Relaxed crystal structures

TiOCl (Pmmn), relaxed in PBE:
{"group": "Pmmn", "origin": 2, "cell": {"a": 3.256, "b": 4.023, "c": 8.618}, "sites": [["Ti", "2a", 0.25, 0.25, 0.0807], ["O", "2b", 0.25, 0.75, 0.0689], ["Cl", "2b", 0.25, 0.75, 0.7107]]}

CrOCl (Pmmn), relaxed in PBE:
{"group": "Pmmn", "origin": 2, "cell": {"a": 3.186, "b": 3.888, "c": 8.818}, "sites": [["Cr", "2a", 0.25, 0.25, 0.0961], ["O", "2b", 0.25, 0.75, 0.0483], ["Cl", "2b", 0.25, 0.75, 0.7111]]}

Fe(OH)Cl (Pmc21), relaxed in PBE:
{"group": "Pmc2_1", "cell": {"a": 3.352, "b": 5.73, "c": 11.606}, "sites": [["Fe", "2a", 0, 0.0185, 0], ["Fe", "2b", 0.5, 0.4632, 0.0026], ["O", "2a", 0, 0.3382, 0.0914], ["O", "2b", 0.5, 0.1618, 0.5745], ["H", "2a", 0, 0.345, 0.1759], ["H", "2b", 0.5, 0.1569, 0.6587], ["Cl", "2a", 0, 0.3479, 0.3728], ["Cl", "2b", 0.5, 0.1528, 0.8611]]}

Mg(OH)Cl (P63mc), no spin, relaxed in PBE:
{"group": "P6_3mc", "cell": {"a": 3.4, "c": 11.363}, "sites": [["Mg", "2a", 0, 0, 0], ["O", "2b", "1/3", "2/3", 0.0725], ["H", "2b", "1/3", "2/3", 0.1588], ["Cl", "2b", "1/3", "2/3", 0.3581]]}

GdOCl (P4/nmm), relaxed in PBE:
{"group": "P4/nmm", "origin": 2, "cell": {"a": 3.956, "c": 6.821}, "sites": [["Gd", "2c", 0.25, 0.25, 0.1692], ["O", "2a", 0.75, 0.25, 0], ["Cl", "2c", 0.25, 0.25, 0.63]]}

Eu(OH)Cl (P63mc), relaxed in PBE:
{"group": "P6_3mc", "cell": {"a": 4.129, "c": 10.009}, "sites": [["Eu", "2b", "1/3", "2/3", 0], ["Cl", "2b", "1/3", "2/3", 0.3109], ["O", "2a", 0, 0, 0.0661], ["H", "2a", 0, 0, 0.1636]]}

Eu(OH)Cl (P3m1), relaxed in PBE:
{"group": "P3m1", "cell": {"a": 4.053, "c": 5.331}, "sites": [["Eu", "1a", 0, 0, 0], ["O", "1b", "1/3", "2/3", 0.1512], ["H", "1b", "1/3", "2/3", 0.3342], ["Cl", "1c", "2/3", "1/3", 0.6528]]}

Eu2OCl2 (P-3m1), relaxed in PBE:
{"group": "P-3m1", "cell": {"a": 3.877, "c": 10.011}, "sites": [["O", "1a", 0, 0, 0], ["Eu", "2d", "1/3", "2/3", 0.137], ["Cl", "2d", "1/3", "2/3", 0.6935]]}

Gd3H2O2Cl2 (P-3m1), relaxed in PBE:
{"group": "P-3m1", "cell": {"a": 3.828, "c": 13.538}, "sites": [["Gd", "1a", 0, 0, 0], ["Gd", "2d", "1/3", "2/3", 0.2246], ["H", "2d", "1/3", "2/3", 0.0514], ["O", "2c", 0, 0, 0.1758], ["Cl", "2d", "1/3", "2/3", 0.6449]]}

EuOCl (P4/nmm), relaxed in PBE:
{"group": "P4/nmm", "origin": 2, "cell": {"a": 3.974, "c": 6.922}, "sites": [["Eu", "2c", 0.25, 0.25, 0.1725], ["O", "2a", 0.75, 0.25, 0], ["Cl", "2c", 0.25, 0.25, 0.6325]]}

Eu(OH)Cl (P63mc), relaxed in PBE:
{"group": "P6_3mc", "cell": {"a": 4.093, "c": 20.47}, "sites": [["Eu", "2b", "1/3", "2/3", 0], ["Eu", "2b", "1/3", "2/3", 0.7482], ["Cl", "2b", "1/3", "2/3", 0.1566], ["Cl", "2b", "1/3", "2/3", 0.4081], ["O", "2a", 0, 0, 0.0351], ["H", "2a", 0, 0, 0.0827], ["O", "2a", 0, 0, 0.2835], ["H", "2a", 0, 0, 0.3312]]}
